Relaxed crystal structures

MnO3Cl (Cmc21), relaxed in r2SCAN+rVV10:
{"group": "Cmc2_1", "cell": {"a": 6.822, "b": 9.976, "c": 4.818}, "sites": [["Mn", "4a", 0, 0.1707, 0], ["Cl", "4a", 0, 0.3705, 0.1262], ["O", "4a", 0, 0.1685, 0.6754], ["O", "8b", 0.1883, 0.1016, 0.1164]]}

BaMnO3 (R-3m), relaxed in r2SCAN+rVV10:
{"group": "R-3m", "cell": {"a": 5.638, "c": 20.773}, "sites": [["Ba", "3a", 0, 0, 0], ["Ba", "6c", 0, 0, 0.2183], ["Mn", "3b", 0, 0, 0.5], ["Mn", "6c", 0, 0, 0.3812], ["O", "9e", 0.5, 0, 0], ["O", "18h", 0.1855, 0.8145, 0.1082]]}

CaMnO2 (Fd-3m), relaxed in r2SCAN+rVV10:
{"group": "Fd-3m", "origin": 2, "cell": {"a": 9.171}, "sites": [["Ca", "16c", 0, 0, 0], ["Mn", "16d", 0.5, 0.5, 0.5], ["O", "32e", 0.2547, 0.2547, 0.2547]]}

Ca5Mn3O8 (F222), relaxed in r2SCAN+rVV10:
{"group": "F222", "cell": {"a": 6.586, "b": 13.181, "c": 9.196}, "sites": [["Mn", "4a", 0, 0, 0], ["Mn", "8i", 0.25, 0.128, 0.25], ["Ca", "4b", 0, 0, 0.5], ["Ca", "8f", 0, 0.2481, 0], ["Ca", "8i", 0.25, 0.6207, 0.25], ["O", "8g", 0, 0, 0.2419], ["O", "8j", 0.0066, 0.25, 0.25], ["O", "16k", 0.2464, 0.1225, 0.009]]}

RbMnO2 (I-42d), relaxed in r2SCAN+rVV10:
{"group": "I-42d", "cell": {"a": 5.978, "c": 7.21}, "sites": [["Mn", "4a", 0, 0, 0], ["Rb", "4b", 0, 0, 0.5], ["O", "8d", 0.11, 0.25, 0.125]]}

PbMnO3 (Fd-3m), relaxed in r2SCAN+rVV10:
{"group": "Fd-3m", "origin": 2, "cell": {"a": 9.909}, "sites": [["Mn", "16c", 0, 0, 0], ["Pb", "16d", 0.5, 0.5, 0.5], ["O", "48f", 0.3194, 0.125, 0.125]]}

BaMnO2 (I-42d), relaxed in r2SCAN+rVV10:
{"group": "I-42d", "cell": {"a": 5.96, "c": 7.272}, "sites": [["Mn", "4a", 0, 0, 0], ["Ba", "4b", 0, 0, 0.5], ["O", "8d", 0.1716, 0.25, 0.125]]}

SrMnO2 (P3121), relaxed in r2SCAN+rVV10:
{"group": "P3_121", "cell": {"a": 5.554, "c": 6.699}, "sites": [["Mn", "3a", 0.356, 0, "1/3"], ["Sr", "3b", 0.345, 0, "5/6"], ["O", "6c", 0.4528, 0.3423, 0.2072]]}

MnPtO4 (P1), relaxed in r2SCAN+rVV10:
{"group": "P1", "cell": {"a": 7.279, "b": 5.273, "c": 5.257, "alpha": 110.78, "beta": 84.39, "gamma": 82.06}, "sites": [["Mn", "1a", 0, 0, 0], ["Mn", "1a", 0.3201, 0.9103, 0.4256], ["Mn", "1a", 0.6816, 0.5876, 0.0766], ["Pt", "1a", 0.0014, 0.5003, 0.5025], ["Pt", "1a", 0.3202, 0.4179, 0.9299], ["Pt", "1a", 0.6813, 0.0845, 0.5743], ["O", "1a", 0.2097, 0.8198, 0.1061], ["O", "1a", 0.2258, 0.2939, 0.5709], ["O", "1a", 0.7916, 0.2088, 0.9237], ["O", "1a", 0.7766, 0.6812, 0.4092], ["O", "1a", 0.099, 0.3264, 0.1023], ["O", "1a", 0.1165, 0.8413, 0.6301], ["O", "1a", 0.8856, 0.6879, 0.9031], ["O", "1a", 0.9028, 0.1513, 0.377], ["O", "1a", 0.4522, 0.5377, 0.2596], ["O", "1a", 0.445, 0.0179, 0.7471], ["O", "1a", 0.5578, 0.4873, 0.7597], ["O", "1a", 0.5483, 0.9609, 0.245]]}

MnSbO4 (I41md), relaxed in LDA:
{"group": "I4_1md", "cell": {"a": 6.386, "c": 6.043}, "sites": [["Mn", "4a", 0, 0, 0], ["Sb", "4a", 0, 0, 0.493], ["O", "8b", 0, 0.1887, 0.7579], ["O", "8b", 0, 0.1962, 0.2355]]}
